Relaxed point defects in SbAl3Te4LiNa (Imm2)

Each is one defect in a periodic cell, named by the atoms that it adds and removes. Nearby atoms may have rearranged, and its site needn't be the most stable one. Unless it was free, the lattice is the bulk crystal's, which may come from another functional.

Na in place of one Sb atom (Al15Li5Na6Sb4Te20, charge -1, atomic moments summing to 0.4 μB), relaxed in r2SCAN+rVV10:
50
Lattice="-4.2852 8.5683 0 -8.5704 -4.2841 0 -2.1426 -2.1421 16.9512" pbc="T T T"
Sb -8.552 -0.2 0.088
Sb -4.357 0.129 0.052
Sb -8.545 4.325 0.145
Sb -4.313 4.546 0.231
Al -8.537 -3.369 0.791
Al -8.573 2.02 1.601
Al -4.298 2.228 1.646
Al -4.273 -2.07 1.661
Al -4.295 6.938 1.835
Te -6.615 -2.281 2.813
Te -1.949 2.023 2.763
Te -6.433 2.127 3.207
Te -10.645 2.078 3.267
Te -6.496 6.485 3.319
Li -10.624 -0.249 4.683
Li -6.443 -0.207 4.654
Li -10.637 4.361 4.732
Li -2.18 0.184 4.784
Li -6.416 4.267 4.845
Te -8.546 -4.319 6.474
Te -8.529 -0.068 6.499
Te -4.309 -0.036 6.508
Te -4.223 4.215 6.472
Te -8.553 4.254 6.52
Al -12.827 2.092 8.019
Al -8.546 2.091 8.047
Al -8.545 -2.203 8.063
Al -4.233 -2.177 8.072
Al -4.291 2.102 8.07
Te -10.704 -2.231 9.615
Te -6.392 -2.215 9.612
Te -10.696 2.05 9.588
Te -6.426 2.134 9.638
Te -6.372 6.339 9.618
Na -6.469 -0.078 11.737
Na -10.655 4.177 11.744
Na -10.768 -0.089 11.789
Na -2.208 -0.091 11.806
Na -6.431 4.229 11.959
Te -8.553 -4.01 13.831
Te -8.564 0.282 13.881
Te -4.382 0.384 13.903
Te -8.705 4.65 14.045
Te -12.761 0.424 14.068
Al -8.659 -1.884 15.416
Al -8.577 2.381 15.509
Al -4.249 2.462 15.568
Al -4.206 -1.523 15.731
Al -12.947 2.725 15.744
Na -6.464 4.941 15.809

Li in place of one Te atom (Al15Li6Na5Sb5Te19, charge +3), relaxed in r2SCAN+rVV10:
50
Lattice="-4.2852 8.5683 0 -8.5704 -4.2841 0 -2.1426 -2.1421 16.9512" pbc="T T T"
Sb -8.577 -0.011 0.032
Sb -4.285 4.2 0.024
Sb -4.274 0.01 0.135
Sb -8.57 4.175 0.139
Sb -4.292 8.517 0.139
Al -4.297 -2.187 1.567
Al -8.537 -2.112 1.563
Al -4.297 6.295 1.561
Al -8.583 2.021 1.679
Al -4.294 2.169 1.67
Te -6.43 -2.111 3.236
Te -10.794 2.078 3.244
Te -2.071 2.139 3.233
Te -6.425 6.294 3.226
Te -6.436 2.107 3.299
Li -8.743 -4.355 3.63
Li -3.571 -0.055 3.777
Li -9.243 4.249 3.758
Li -10.701 -0.035 4.907
Li -6.312 -0.023 5.053
Li -6.544 4.24 5.085
Te -3.956 0.013 6.507
Te -8.55 0.149 6.522
Te -4.284 4.226 6.524
Te -8.91 4.355 6.509
Al -4.278 -2.099 8.016
Al -4.273 2.091 8.075
Al -8.575 2.285 8.075
Al -8.553 -1.438 8.522
Al -12.86 1.528 8.528
Te -6.422 2.208 9.594
Te -10.708 -2.153 9.688
Te -6.375 -2.108 9.658
Te -10.705 2.239 9.697
Te -6.466 6.494 9.659
Na -6.378 0.105 11.83
Na -10.611 -4.26 11.912
Na -10.725 0.043 11.88
Na -6.485 4.307 11.86
Na -10.751 4.381 11.915
Te -8.546 -0.059 13.923
Te -4.249 -0.078 13.929
Te -12.887 -0.035 13.941
Te -8.543 -4.355 14.04
Te -8.594 4.236 13.998
Al -4.285 2.08 15.42
Al -8.539 -2.17 15.491
Al -4.281 -2.18 15.51
Al -12.857 2.055 15.536
Al -8.604 2.063 15.473

Li in place of one Te atom (Al15Li6Na5Sb5Te19, charge -3), relaxed in r2SCAN+rVV10:
50
Lattice="-4.2852 8.5683 0 -8.5704 -4.2841 0 -2.1426 -2.1421 16.9512" pbc="T T T"
Sb -8.426 4.218 0.061
Sb -4.359 8.451 0.095
Al -8.542 -2.181 1.546
Al -4.347 2.094 1.486
Al -4.329 -2.203 1.574
Al -8.517 2.069 1.563
Al -4.353 6.297 1.621
Te -10.692 2.121 3.126
Te -2.172 2.153 3.054
Te -6.464 -2.147 3.194
Te -6.404 2.047 3.191
Te -6.493 6.428 3.204
Li -10.717 -0.009 4.849
Li -6.494 4.269 4.816
Li -2.122 0.077 4.853
Li -10.694 4.27 4.914
Li -6.44 -0.022 5.022
Te -4.344 4.526 6.509
Te -8.588 -4.009 6.605
Te -8.659 0.131 6.633
Te -4.214 0.177 6.615
Te -8.517 4.582 6.63
Al -8.552 2.344 8.018
Al -12.824 2.394 8.08
Al -4.391 2.373 8.066
Li -6.434 -3.499 8.362
Al -4.286 -1.796 8.595
Al -8.587 -1.816 8.708
Te -10.652 2.599 9.64
Te -6.512 2.202 9.65
Te -11.089 -1.636 9.791
Te -6.154 6.756 9.817
Na -6.214 -0.624 10.786
Na -6.294 4.437 11.796
Na -6.666 -3.845 11.91
Na -10.595 -3.689 11.968
Na -10.39 0.656 12.158
Te -8.389 -1.462 12.748
Te -4.487 -0.012 13.801
Te -8.581 4.332 13.792
Te -8.654 -4.876 13.993
Te -12.731 -0.187 13.967
Al -8.633 1.78 14.974
Al -8.521 -2.502 15.131
Al -4.288 -2.159 15.332
Al -4.332 1.985 15.488
Al -12.823 1.786 15.688
Sb -10.623 -2.216 16.869
Sb -6.474 -2.227 16.881
Sb -6.581 2.096 16.903

Li in place of one Te atom (Al15Li6Na5Sb5Te19, charge +2, atomic moments summing to 0.3 μB), relaxed in r2SCAN+rVV10:
50
Lattice="-4.2852 8.5683 0 -8.5704 -4.2841 0 -2.1426 -2.1421 16.9512" pbc="T T T"
Sb -8.582 0.006 0.017
Sb -4.284 4.206 0.022
Sb -4.273 0.008 0.115
Sb -8.575 4.189 0.123
Sb -4.29 8.526 0.116
Al -8.557 -2.106 1.54
Al -4.3 6.312 1.549
Al -4.293 -2.181 1.568
Al -8.567 2.039 1.674
Al -4.288 2.16 1.661
Te -6.45 -2.093 3.205
Te -10.793 2.054 3.228
Te -2.068 2.151 3.221
Te -6.416 6.319 3.208
Te -6.421 2.094 3.288
Li -8.637 -4.322 3.661
Li -9.367 4.25 3.841
Li -3.533 -0.033 3.875
Li -10.677 -0.042 4.965
Li -6.53 4.247 5.049
Li -6.351 -0.034 5.113
Te -4.012 -0.04 6.54
Te -4.3 4.142 6.505
Te -8.845 4.344 6.488
Te -8.561 0.022 6.574
Al -8.574 2.208 7.975
Al -4.285 -2.149 8.076
Al -4.285 2.039 8.124
Al -12.806 1.481 8.472
Al -8.56 -0.862 9.06
Te -10.66 2.173 9.641
Te -6.482 2.154 9.57
Te -6.379 6.516 9.597
Te -6.333 -2.195 9.678
Te -10.815 -2.143 9.731
Na -10.726 0.006 11.845
Na -6.368 0.011 11.761
Na -6.504 4.315 11.753
Na -10.634 -4.246 11.851
Na -10.741 4.32 11.855
Te -4.253 -0.063 13.922
Te -12.909 -0.016 13.914
Te -8.538 -0.046 13.911
Te -8.547 -4.341 14.007
Te -8.586 4.238 13.976
Al -4.292 2.102 15.401
Al -8.542 -2.16 15.469
Al -4.283 -2.176 15.484
Al -12.859 2.072 15.507
Al -8.598 2.073 15.461

Li in place of one Sb atom (Al15Li6Na5Sb4Te20, charge +2), relaxed in r2SCAN+rVV10:
50
Lattice="-4.2852 8.5683 0 -8.5704 -4.2841 0 -2.1426 -2.1421 16.9512" pbc="T T T"
Al -4.295 -2.154 1.415
Al -4.295 2.142 1.43
Li -1.746 0.029 1.541
Al -8.55 2.181 1.474
Al -8.463 -1.565 1.841
Al -4.221 5.836 1.852
Te -6.399 2.149 3.023
Te -6.348 -2.159 3.134
Te -10.663 2.155 3.128
Te -2.12 2.208 3.097
Te -6.429 6.406 3.098
Li -6.366 0.053 4.828
Li -2.08 0.02 4.918
Li -6.393 4.187 4.878
Li -10.707 4.279 4.914
Li -10.655 0.073 4.964
Te -8.535 -4.298 6.51
Te -8.485 -0.014 6.475
Te -4.243 -0.015 6.468
Te -8.533 4.273 6.47
Te -4.256 4.278 6.479
Al -4.227 -2.156 8.043
Al -8.515 2.129 8.034
Al -4.231 2.126 8.03
Al -8.515 -2.144 8.052
Al -12.82 2.124 8.067
Te -6.371 -2.161 9.572
Te -10.668 -2.14 9.56
Te -10.657 2.116 9.565
Te -6.371 2.13 9.552
Te -6.389 6.411 9.597
Na -10.659 -4.247 11.688
Na -10.801 -0.019 11.69
Na -6.356 -0.01 11.659
Na -6.496 4.221 11.69
Na -10.748 4.259 11.676
Te -8.559 0.026 13.795
Te -8.568 -4.363 13.926
Te -4.229 -0.051 13.878
Te -12.936 0.078 13.896
Te -8.608 4.374 13.898
Al -8.378 -2.137 15.283
Al -4.279 2.149 15.278
Al -8.83 2.175 15.315
Al -3.579 -2.129 15.428
Al -13.526 2.141 15.507
Sb -10.616 -2.084 16.79
Sb -6.11 -2.132 16.814
Sb -6.521 2.127 16.765
Sb -11.059 2.129 16.853

Li in place of one Sb atom (Al15Li6Na5Sb4Te20, charge +4), loosely relaxed in r2SCAN+rVV10:
50
Lattice="-4.2852 8.5683 0 -8.5704 -4.2841 0 -2.1426 -2.1421 16.9512" pbc="T T T"
Sb -8.582 -0.053 0.055
Sb -4.27 4.311 0.059
Sb -4.379 0.016 0.232
Sb -8.475 4.235 0.237
Al -4.285 -2.158 1.723
Al -8.533 2.033 1.719
Al -4.321 2.214 1.712
Al -8.591 -1.749 2.039
Al -4.261 6 2.047
Te -6.419 -2.275 3.267
Te -10.65 2.148 3.292
Te -6.423 2.112 3.268
Te -2.199 2.066 3.276
Te -6.442 6.486 3.277
Li -6.391 -0.064 4.958
Li -10.725 -0.044 5.003
Li -6.46 4.279 4.962
Li -2.106 -0.012 5.071
Li -10.731 4.223 5.095
Te -8.55 0.026 6.485
Te -4.274 0.001 6.533
Te -4.317 4.35 6.513
Te -8.572 -4.254 6.6
Te -8.557 4.339 6.558
Al -8.573 2.161 8.04
Al -4.29 2.182 8.013
Al -8.557 -2.075 8.079
Al -4.287 -2.105 8.121
Al -12.85 2.165 8.12
Te -10.734 -1.984 9.537
Te -6.42 2.054 9.527
Te -6.436 -2.114 9.628
Te -10.686 2.171 9.602
Te -6.424 6.448 9.666
Na -10.589 -4.107 11.462
Na -6.534 4.156 11.471
Na -10.697 4.301 11.621
Na -6.43 0.024 11.655
Na -10.7 0.057 11.657
Te -8.597 -4.335 13.931
Te -12.958 0.019 13.879
Te -8.565 -0.013 13.931
Te -4.181 -0.027 13.877
Te -8.53 4.317 13.94
Li -6.424 6.438 13.983
Al -5.016 -2.114 15.125
Al -12.128 2.099 15.132
Al -8.57 -2.131 15.503
Al -8.567 2.105 15.506
Al -4.284 2.135 15.481

Li in place of one Sb atom (Al15Li6Na5Sb4Te20, charge -2), loosely relaxed in r2SCAN+rVV10:
50
Lattice="-4.2852 8.5683 0 -8.5704 -4.2841 0 -2.1426 -2.1421 16.9512" pbc="T T T"
Al -8.101 -2.286 1.18
Li -1.529 -0.013 1.181
Al -3.886 6.52 1.23
Al -4.162 2.081 1.454
Al -8.418 6.376 1.457
Al -8.446 2.197 1.562
Te -1.879 2.116 2.875
Te -6.161 6.438 2.917
Te -6.222 -2.061 3.109
Te -6.25 2.154 3.106
Te -10.573 2.058 3.162
Li -2.093 0.006 4.637
Li -10.644 -0.135 4.718
Li -10.668 4.301 4.693
Li -6.347 4.353 4.699
Li -6.374 0.039 4.782
Te -8.539 -4.267 6.474
Te -8.528 0.01 6.495
Te -4.214 0.004 6.488
Te -8.523 4.302 6.467
Te -4.227 4.293 6.471
Al -12.81 2.156 8.044
Al -8.544 2.165 8.047
Al -4.228 2.153 8.042
Al -8.531 -2.131 8.055
Al -4.221 -2.141 8.058
Te -6.382 -2.168 9.596
Te -10.672 -2.087 9.618
Te -10.684 2.155 9.618
Te -6.384 2.171 9.572
Te -6.368 6.427 9.623
Na -6.495 0.019 11.718
Na -10.588 -4.217 11.84
Na -11.032 0.042 11.948
Na -6.408 4.224 11.893
Na -10.999 4.301 11.897
Te -4.312 0.031 13.744
Te -8.647 0.014 13.793
Te -8.706 4.24 13.804
Te -8.716 -4.461 14.161
Te -13.072 0.196 14.208
Al -8.545 -2.16 15.322
Al -3.828 -2.145 15.302
Al -4.297 2.151 15.349
Al -8.784 2.128 15.438
Al -14.257 2.097 16.447
Sb -6.239 -2.173 16.791
Sb -10.645 -2.082 16.936
Sb -11.035 2.111 16.935
Sb -6.476 2.073 16.882

Li in place of one Sb atom (Al15Li6Na5Sb4Te20, charge +1, atomic moments summing to 0.4 μB), relaxed in r2SCAN+rVV10:
50
Lattice="-4.2852 8.5683 0 -8.5704 -4.2841 0 -2.1426 -2.1421 16.9512" pbc="T T T"
Al -4.326 -2.147 1.422
Al -8.502 -2.178 1.544
Al -8.568 2.124 1.493
Al -4.284 2.183 1.481
Li -1.872 0.017 1.619
Al -4.245 6.237 1.689
Te -6.417 2.165 3.039
Te -6.387 -2.124 3.089
Te -10.68 2.157 3.127
Te -2.134 2.235 3.099
Te -6.465 6.382 3.104
Li -6.393 0.051 4.787
Li -10.67 4.321 4.835
Li -2.122 0.034 4.853
Li -10.672 0.051 4.913
Li -6.378 4.201 4.861
Te -8.533 -4.296 6.477
Te -8.503 -0.002 6.474
Te -4.264 -0.008 6.476
Te -8.528 4.282 6.48
Te -4.254 4.283 6.497
Al -8.523 -2.148 8.03
Al -4.231 -2.147 8.047
Al -8.521 2.135 8.036
Al -4.241 2.129 8.04
Al -12.826 2.143 8.059
Te -6.384 -2.154 9.568
Te -10.665 -2.143 9.561
Te -10.665 2.132 9.568
Te -6.382 2.132 9.571
Te -6.39 6.419 9.606
Na -10.664 -4.238 11.73
Na -10.743 -0.005 11.701
Na -6.337 -0.017 11.708
Na -6.486 4.22 11.74
Na -10.685 4.269 11.701
Te -8.544 0.032 13.826
Te -8.526 -4.339 13.902
Te -12.884 0.042 13.872
Te -4.215 -0.05 13.924
Te -8.59 4.397 13.946
Al -8.421 -2.137 15.324
Al -4.242 2.155 15.332
Al -13.49 2.133 15.446
Al -8.781 2.186 15.357
Al -3.494 -2.11 15.493
Sb -6.124 -2.096 16.82
Sb -6.495 2.198 16.826
Sb -10.615 -2.198 16.885
Sb -11.044 2.101 16.86

Li in place of one Sb atom (Al15Li6Na5Sb4Te20, charge +3, atomic moments summing to 0.3 μB), relaxed in r2SCAN+rVV10:
50
Lattice="-4.2852 8.5683 0 -8.5704 -4.2841 0 -2.1426 -2.1421 16.9512" pbc="T T T"
Sb -8.554 -0.045 0.009
Sb -4.285 4.303 0.009
Sb -4.245 0.012 0.223
Sb -8.573 4.254 0.234
Al -4.288 -2.146 1.714
Al -8.521 2.045 1.67
Al -4.329 2.211 1.669
Al -8.6 -1.699 2.024
Al -4.256 5.961 2.017
Te -6.425 2.133 3.239
Te -6.431 -2.224 3.272
Te -2.205 2.095 3.263
Te -10.648 2.155 3.258
Te -6.426 6.477 3.269
Li -10.721 -0.02 4.997
Li -6.395 -0.015 4.953
Li -2.092 0.003 5.042
Li -10.735 4.238 5.049
Li -6.465 4.28 4.961
Te -8.551 0.019 6.512
Te -4.269 -0.001 6.533
Te -4.311 4.328 6.525
Te -8.559 -4.257 6.602
Te -8.575 4.314 6.565
Al -4.287 2.166 8.04
Al -8.549 -2.089 8.103
Al -4.295 -2.116 8.114
Al -12.844 2.154 8.119
Al -8.578 2.15 8.075
Te -10.726 -2.027 9.566
Te -6.42 2.073 9.563
Te -10.697 2.16 9.636
Te -6.428 6.445 9.633
Te -6.425 -2.116 9.657
Na -10.577 -4.172 11.515
Na -6.568 4.212 11.517
Na -10.747 0.012 11.711
Na -6.379 0.042 11.723
Na -10.708 4.298 11.698
Te -13.054 0.005 13.877
Te -4.077 -0.025 13.878
Te -8.637 -4.387 13.967
Te -8.569 -0.012 13.975
Te -8.499 4.359 13.964
Li -6.441 6.418 14.504
Al -5.481 -2.051 14.746
Al -11.701 2.029 14.797
Al -4.276 2.128 15.436
Al -8.466 -2.182 15.526
Al -8.65 2.16 15.519

Li in place of one Sb atom (Al15Li6Na5Sb4Te20, charge -1, atomic moments summing to 0.4 μB), relaxed in r2SCAN+rVV10:
50
Lattice="-4.2852 8.5683 0 -8.5704 -4.2841 0 -2.1426 -2.1421 16.9512" pbc="T T T"
Sb -8.514 -0.006 0
Li -1.608 -0.006 1.151
Al -8.118 -2.335 1.274
Al -3.876 6.583 1.294
Al -8.403 6.372 1.427
Al -4.177 2.134 1.454
Al -8.421 2.168 1.571
Te -1.877 2.105 2.87
Te -6.145 6.472 2.901
Te -6.196 -2.104 3.101
Te -6.241 2.146 3.119
Te -10.561 2.076 3.157
Li -2.074 0.011 4.687
Li -6.318 4.356 4.724
Li -10.616 -0.13 4.755
Li -6.345 0.015 4.796
Li -10.633 4.29 4.752
Te -8.513 -4.268 6.481
Te -8.495 0.009 6.497
Te -4.191 -0.005 6.5
Te -8.485 4.306 6.477
Te -4.196 4.284 6.474
Al -12.78 2.149 8.045
Al -8.503 2.165 8.049
Al -8.5 -2.132 8.062
Al -4.191 -2.143 8.078
Al -4.198 2.146 8.052
Te -6.359 -2.177 9.61
Te -10.641 -2.098 9.627
Te -10.651 2.142 9.608
Te -6.352 2.177 9.58
Te -6.332 6.427 9.635
Na -6.552 0.029 11.693
Na -10.61 -4.233 11.842
Na -11.072 4.256 11.839
Na -11.058 0.046 11.909
Na -6.457 4.227 11.878
Te -4.361 0.086 13.723
Te -8.688 -0.009 13.807
Te -8.785 4.253 13.773
Te -8.76 -4.518 14.238
Te -13.106 0.215 14.235
Al -3.906 -2.117 15.229
Al -8.567 -2.17 15.344
Al -8.796 2.142 15.413
Al -4.311 2.155 15.368
Al -14.249 2.127 16.194
Sb -6.26 -2.137 16.784
Sb -11.008 2.083 16.927
Sb -6.489 2.154 16.882

Al in place of one Te atom (Al16Li5Na5Sb5Te19, charge +1), relaxed in r2SCAN+rVV10:
50
Lattice="-4.2852 8.5683 0 -8.5704 -4.2841 0 -2.1426 -2.1421 16.9512" pbc="T T T"
Sb -8.588 -0.008 0.025
Sb -4.279 -0.032 0.002
Sb -0.006 -0.005 0.048
Sb -8.555 4.277 0.026
Sb -4.277 4.261 0.023
Al -4.283 -2.153 1.588
Al -8.564 -2.142 1.592
Al -8.578 2.133 1.582
Al -4.277 2.104 1.556
Al -4.286 6.409 1.576
Te -10.721 2.127 3.147
Te -6.415 2.058 3.112
Te -2.147 2.154 3.133
Te -6.416 6.441 3.143
Te -6.423 -2.141 3.152
Li -6.152 4.235 4.63
Li -10.65 -0.013 4.81
Li -2.082 0.037 4.773
Li -10.645 4.273 4.772
Li -6.412 -0.032 4.889
Te -8.327 4.191 6.232
Te -4.193 -0.011 6.516
Te -4.212 4.325 6.542
Te -8.476 -4.093 6.609
Te -8.598 -0.108 6.636
Al -4.241 -2.303 7.925
Al -8.495 2.177 7.886
Al -12.948 2.216 8
Al -4.388 2.141 8.052
Al -8.84 -2.028 8.477
Al -6.571 -3.153 8.715
Te -10.693 2.711 9.455
Te -6.526 1.992 9.591
Te -6.447 6.413 9.583
Te -11.044 -1.911 9.835
Na -10.755 -4.255 11.734
Na -6.472 -0.216 11.672
Na -6.328 4.197 11.7
Na -10.72 0.417 11.768
Na -10.742 4.299 12.05
Te -8.573 -0.019 13.841
Te -4.34 -0.031 13.837
Te -8.685 -4.303 13.915
Te -12.824 0 13.877
Te -8.456 4.27 13.868
Al -8.59 -2.139 15.433
Al -4.271 -2.149 15.417
Al -8.553 2.116 15.417
Al -4.288 2.118 15.399
Al -12.864 2.111 15.457

One interstitial Li atom (Al30Li11Na10Sb10Te40, charge +1), relaxed in r2SCAN+rVV10:
101
Lattice="4.2852 12.8524 0 12.8556 -4.2841 0 -2.1426 6.4262 -16.9512" pbc="T T T"
Sb 10.704 2.149 -16.936
Sb 2.131 6.429 -16.935
Sb 6.42 6.432 -16.938
Sb 10.704 6.432 -16.936
Sb 2.136 10.713 -16.932
Sb 6.419 10.717 -16.93
Sb 10.707 10.716 -16.932
Sb 2.133 15 -16.929
Sb 6.419 14.999 -16.932
Sb 10.703 15.003 -16.937
Al 6.414 4.291 -15.383
Al 10.7 4.29 -15.383
Al 2.134 8.571 -15.38
Al 6.415 8.573 -15.379
Al 10.702 8.573 -15.381
Al 2.131 12.855 -15.38
Al 6.417 12.859 -15.374
Al 10.702 12.86 -15.383
Al 2.128 17.144 -15.381
Al 6.419 17.141 -15.378
Te 4.274 4.295 -13.819
Te 8.557 4.292 -13.823
Te -0.013 8.57 -13.823
Te 4.275 8.57 -13.818
Te 8.562 8.568 -13.818
Te 12.843 8.566 -13.812
Te 4.269 12.852 -13.813
Te 8.564 12.868 -13.814
Te 12.842 12.865 -13.811
Te 4.269 17.149 -13.82
Li 8.551 2.157 -12.158
Li 0.005 6.435 -12.158
Li 4.271 6.432 -12.151
Li 8.538 6.427 -12.16
Li 12.847 6.421 -12.157
Li 4.289 10.707 -12.154
Li 8.529 10.716 -12.172
Li 12.846 10.714 -12.175
Li 4.292 15.002 -12.167
Li 8.533 15.011 -12.155
Te 6.4 2.185 -10.494
Te 10.706 2.172 -10.498
Te 2.132 6.425 -10.473
Te 6.41 6.443 -10.475
Te 10.69 6.413 -10.499
Te 2.139 10.686 -10.489
Te 6.421 10.717 -10.46
Te 6.402 15 -10.458
Te 10.65 10.72 -10.437
Te 15.022 10.716 -10.434
Al 10.784 0.096 -8.914
Al 2.151 4.298 -8.912
Al 6.406 4.319 -8.911
Al 10.698 4.294 -8.909
Al 10.606 8.49 -8.918
Al 2.133 8.55 -8.91
Al 6.383 8.569 -8.913
Li 12.837 10.72 -8.87
Al 2.202 12.769 -8.913
Al 6.406 12.858 -8.914
Al 10.614 12.953 -8.922
Te 8.556 0.084 -7.396
Te 4.28 4.291 -7.358
Te 8.557 4.281 -7.371
Te 12.839 4.303 -7.372
Te 12.83 8.504 -7.391
Te 4.258 8.572 -7.359
Te 0.01 4.299 -7.343
Te 8.525 8.568 -7.35
Te 4.279 12.853 -7.336
Te 8.54 12.867 -7.346
Na 0.008 2.158 -5.202
Na 4.271 2.172 -5.198
Na 8.557 2.193 -5.177
Na 12.862 2.172 -5.204
Na 4.281 6.437 -5.214
Na 8.55 6.413 -5.203
Na 12.852 6.382 -5.18
Na 4.281 10.685 -5.199
Na 8.555 10.713 -5.207
Na 12.857 10.723 -5.208
Te 10.711 -2.139 -3.093
Te 2.136 2.149 -3.078
Te 6.411 2.145 -3.08
Te 10.714 2.148 -3.085
Te 2.142 6.431 -3.085
Te 6.413 6.431 -3.083
Te 10.698 6.431 -3.086
Te 14.999 6.43 -3.081
Te 6.421 10.712 -3.082
Te 10.707 10.713 -3.098
Al 2.133 0.004 -1.538
Al 6.417 0 -1.539
Al 10.704 0.003 -1.54
Al 2.135 4.293 -1.535
Al 6.419 4.292 -1.536
Al 10.704 4.291 -1.534
Al 14.991 4.286 -1.535
Al 6.418 8.571 -1.534
Al 10.703 8.574 -1.54
Al 14.989 8.573 -1.539

Al in place of one Li atom (Al31Li9Na10Sb10Te40, charge +2), relaxed in r2SCAN+rVV10:
100
Lattice="4.2852 12.8524 0 12.8556 -4.2841 0 -2.1426 6.4262 -16.9512" pbc="T T T"
Sb 10.712 2.149 -16.929
Sb 2.14 6.422 -16.929
Sb 6.442 6.429 -16.901
Sb 10.699 6.431 -16.904
Sb 2.139 10.702 -16.923
Sb 6.428 10.708 -16.925
Sb 10.707 10.716 -16.926
Sb 2.14 15.006 -16.92
Sb 6.435 14.992 -16.901
Sb 10.697 14.991 -16.898
Al 6.424 4.285 -15.352
Al 10.718 4.281 -15.361
Al 2.114 8.56 -15.371
Al 6.344 8.583 -15.366
Al 10.789 8.587 -15.373
Al 6.346 12.835 -15.372
Al 10.793 12.837 -15.364
Al 2.138 12.853 -15.386
Al 2.167 17.15 -15.371
Al 6.417 17.144 -15.361
Te 4.278 4.246 -13.811
Te 8.571 4.322 -13.811
Te 4.251 8.539 -13.789
Te -0.008 8.568 -13.798
Te 12.877 8.561 -13.787
Te 4.257 12.864 -13.79
Te 12.887 12.881 -13.789
Te 4.289 17.144 -13.798
Te 8.569 8.579 -13.73
Te 8.568 12.842 -13.73
Li 4.231 10.703 -12.203
Li 12.91 10.721 -12.2
Li 8.593 2.184 -12.14
Li 0 6.429 -12.131
Li 4.258 6.385 -12.14
Li 8.575 6.379 -12.082
Li 12.89 6.409 -12.138
Al 8.568 10.71 -12.145
Li 4.252 15.015 -12.141
Li 8.558 15.043 -12.083
Te 6.435 10.715 -10.561
Te 10.702 10.71 -10.563
Te 10.716 2.142 -10.463
Te 6.433 2.186 -10.495
Te 2.139 6.431 -10.46
Te 6.414 6.391 -10.491
Te 10.734 6.38 -10.49
Te 2.172 10.708 -10.469
Te 14.974 10.718 -10.471
Te 6.404 15.048 -10.486
Al 10.71 0.008 -8.918
Al 2.122 4.317 -8.883
Al 6.421 4.287 -8.877
Al 10.724 4.258 -8.889
Al 6.449 8.484 -8.93
Al 10.696 8.477 -8.935
Al 2.144 8.566 -8.915
Al 2.142 12.856 -8.939
Al 6.441 12.949 -8.934
Al 10.686 12.943 -8.937
Te 8.525 -0.029 -7.416
Te 4.273 4.277 -7.351
Te 8.574 4.296 -7.357
Te 12.873 4.303 -7.356
Te 4.327 8.601 -7.408
Te 8.575 8.604 -7.403
Te 12.83 8.61 -7.415
Te 4.309 12.813 -7.415
Te 8.565 12.829 -7.405
Te -0.026 4.271 -7.347
Na 0 2.103 -5.223
Na 4.284 2.122 -5.213
Na 8.57 2.121 -5.246
Na 12.863 2.154 -5.219
Na 4.293 6.445 -5.226
Na 8.575 6.444 -5.223
Na 12.851 6.461 -5.232
Na 4.311 10.714 -5.201
Na 8.596 10.72 -5.191
Na 12.859 10.725 -5.21
Te 10.71 -2.143 -3.058
Te 6.44 2.139 -3.085
Te 10.709 2.144 -3.084
Te 2.135 2.153 -3.075
Te 2.148 6.431 -3.081
Te 6.435 6.425 -3.082
Te 10.715 6.422 -3.079
Te 14.993 6.429 -3.085
Te 6.444 10.697 -3.068
Te 10.734 10.708 -3.048
Al 2.141 0.004 -1.539
Al 6.433 0.014 -1.518
Al 10.714 0.012 -1.532
Al 2.136 4.296 -1.527
Al 6.413 4.282 -1.545
Al 10.709 4.281 -1.547
Al 15.008 4.287 -1.543
Al 6.43 8.553 -1.522
Al 10.709 8.553 -1.524
Al 14.989 8.558 -1.521
